Relaxed surfaces of RaNiC2 (P4/nmm)

Miller indices refer to the conventional cell with roughly a = 6.0 Å, c = 4.9 Å. A slab's termination, or an adsorbate's site, needn't be the most stable one. Unless it was free, the lattice is the bulk crystal's, which may come from another functional.

A (100) slab (8 C, 4 Ni and 4 Ra atoms), relaxed in RPBE:
16
Lattice="4.9357 0 0 0 6.1774 0 0 0 25.1861" pbc="T T F"
Ni 0.115 4.633 8.009
C 1.941 4.633 7.976
C 3.229 4.633 8.013
Ra 3.081 1.544 8.081
C 1.805 1.544 11.023
C 3.093 1.544 11.036
Ni 4.916 1.544 10.997
Ra 1.58 4.633 11.025
Ra 3.355 1.544 14.161
Ni 0.02 4.633 14.19
C 1.842 4.633 14.15
C 3.131 4.633 14.163
Ra 1.855 4.633 17.105
C 1.706 1.544 17.173
C 2.995 1.544 17.21
Ni 4.82 1.544 17.177

A (100) slab with H added as an adsorbate (16 C, 1 H, 8 Ni and 8 Ra atoms), relaxed in RPBE with the first 16 atoms held:
33
Lattice="4.9357 6.1774 0 -4.9357 6.1774 0 0 0 25.1861" pbc="T T F"
C -2.995 4.633 6.726
C 1.941 4.633 6.726
C -1.706 4.633 6.763
Ni 0.115 4.633 6.759
C 3.229 4.633 6.763
Ra -1.855 7.722 6.831
Ra 3.081 7.722 6.831
Ni 0.115 10.81 6.759
Ni -0.02 1.544 9.747
Ni -0.02 7.722 9.747
Ra -3.355 4.633 9.775
Ra 1.58 4.633 9.775
C -3.131 7.722 9.773
C -1.842 7.722 9.786
C 1.805 7.722 9.773
C 3.093 7.722 9.786
Ra 3.115 7.722 12.842
C -1.746 4.621 12.941
Ni 0.081 4.568 12.938
C 1.91 4.594 12.929
Ra -1.771 7.702 12.88
C -3.035 4.691 13.002
C 3.199 4.661 12.99
Ni 0.079 11.038 13.255
H 0.05 12.21 14.536
Ni 0.061 1.121 15.654
Ra -2.668 4.558 15.917
Ra 2.354 4.586 15.874
C -3.053 7.572 15.853
C 3.174 7.556 15.886
C 1.89 7.667 15.924
C -1.772 7.682 15.957
Ni 0.06 7.756 15.951

A (100) slab with H added as an adsorbate (16 C, 1 H, 8 Ni and 8 Ra atoms), relaxed in RPBE with the first 16 atoms held:
33
Lattice="4.9357 6.1774 0 -4.9357 6.1774 0 0 0 25.1861" pbc="T T F"
C -2.995 4.633 6.726
C 1.941 4.633 6.726
C -1.706 4.633 6.763
Ni 0.115 4.633 6.759
C 3.229 4.633 6.763
Ra -1.855 7.722 6.831
Ra 3.081 7.722 6.831
Ni 0.115 10.81 6.759
Ni -0.02 1.544 9.747
Ni -0.02 7.722 9.747
Ra -3.355 4.633 9.775
Ra 1.58 4.633 9.775
C -3.131 7.722 9.773
C -1.842 7.722 9.786
C 1.805 7.722 9.773
C 3.093 7.722 9.786
Ra 3.168 7.721 12.839
C -3.05 4.628 12.932
C 1.885 4.635 12.933
Ra -1.833 7.722 12.871
C -1.757 4.635 12.952
Ni 0.063 4.641 13.002
C 3.178 4.629 12.952
Ni 0.063 10.798 13.001
Ra -2.873 4.594 15.843
Ra 2.066 4.669 15.844
Ni 0.033 1.546 15.882
C -3.123 7.72 16.004
C -1.81 7.726 16.046
Ni 0.027 7.724 16.01
C 1.848 7.721 15.989
C 3.137 7.723 15.952
H -1.193 7.676 17.093

A (100) slab with H added as an adsorbate (16 C, 1 H, 8 Ni and 8 Ra atoms), relaxed in RPBE with the first 16 atoms held:
33
Lattice="4.9357 6.1774 0 -4.9357 6.1774 0 0 0 25.1861" pbc="T T F"
C -2.995 4.633 6.726
C 1.941 4.633 6.726
C -1.706 4.633 6.763
Ni 0.115 4.633 6.759
C 3.229 4.633 6.763
Ra -1.855 7.722 6.831
Ra 3.081 7.722 6.831
Ni 0.115 10.81 6.759
Ni -0.02 1.544 9.747
Ni -0.02 7.722 9.747
Ra -3.355 4.633 9.775
Ra 1.58 4.633 9.775
C -3.131 7.722 9.773
C -1.842 7.722 9.786
C 1.805 7.722 9.773
C 3.093 7.722 9.786
Ra 3.122 7.723 12.816
Ra -1.8 7.72 12.866
C -2.799 4.639 12.963
C -1.504 4.632 12.957
Ni 0.314 4.627 13.041
C 2.137 4.63 12.962
C 3.431 4.636 12.955
Ni 0.314 10.822 13.042
Ra -2.199 4.575 15.874
Ra 2.738 4.683 15.868
Ni 0.333 7.714 15.851
C 2.167 7.716 15.905
Ni 0.344 1.533 15.984
C -2.757 7.708 16.035
C -1.444 7.719 16.028
C 3.455 7.716 15.982
H -3.404 7.805 17.077

A (100) slab with H added as an adsorbate (16 C, 1 H, 8 Ni and 8 Ra atoms), relaxed in RPBE with the first 16 atoms held:
33
Lattice="4.9357 6.1774 0 -4.9357 6.1774 0 0 0 25.1861" pbc="T T F"
C -2.995 4.633 6.726
C 1.941 4.633 6.726
C -1.706 4.633 6.763
Ni 0.115 4.633 6.759
C 3.229 4.633 6.763
Ra -1.855 7.722 6.831
Ra 3.081 7.722 6.831
Ni 0.115 10.81 6.759
Ni -0.02 1.544 9.747
Ni -0.02 7.722 9.747
Ra -3.355 4.633 9.775
Ra 1.58 4.633 9.775
C -3.131 7.722 9.773
C -1.842 7.722 9.786
C 1.805 7.722 9.773
C 3.093 7.722 9.786
C -3.113 4.637 12.88
C -1.826 4.632 12.904
Ni -0.001 4.63 12.939
C 1.821 4.627 12.896
C 3.109 4.631 12.877
Ra -1.567 7.717 12.9
Ra 3.351 7.72 12.891
Ni 0 10.818 12.888
Ni -0.43 1.466 15.91
Ra -3.127 4.645 15.867
Ra 1.951 4.621 15.882
C -3.542 7.709 15.902
C -2.256 7.728 15.942
C 2.676 7.701 15.94
C 1.389 7.753 15.925
Ni -0.433 8.024 16.034
H -0.529 9.505 16.51

A (100) slab (16 C, 8 Ni and 8 Ra atoms), relaxed in RPBE with the first 16 atoms held:
32
Lattice="4.9357 6.1774 0 -4.9357 6.1774 0 0 0 25.1861" pbc="T T F"
C -2.995 4.633 6.726
C 1.941 4.633 6.726
C -1.706 4.633 6.763
Ni 0.115 4.633 6.759
C 3.229 4.633 6.763
Ra -1.855 7.722 6.831
Ra 3.081 7.722 6.831
Ni 0.115 10.81 6.759
Ni -0.02 1.544 9.747
Ni -0.02 7.722 9.747
Ra -3.355 4.633 9.775
Ra 1.58 4.633 9.775
C -3.131 7.722 9.773
C -1.842 7.722 9.786
C 1.805 7.722 9.773
C 3.093 7.722 9.786
C -3.19 4.634 12.887
C -1.903 4.634 12.905
Ni -0.078 4.633 12.918
C 1.745 4.633 12.887
C 3.033 4.634 12.901
Ra -1.644 7.722 12.908
Ra 3.294 7.723 12.908
Ni -0.078 10.812 12.915
Ra -3.274 4.632 15.835
Ra 1.671 4.633 15.834
Ni -0.216 1.534 15.945
C -3.33 7.719 15.931
Ni -0.217 7.731 15.949
C 1.606 7.723 15.934
C -2.043 7.727 15.965
C 2.893 7.715 15.964
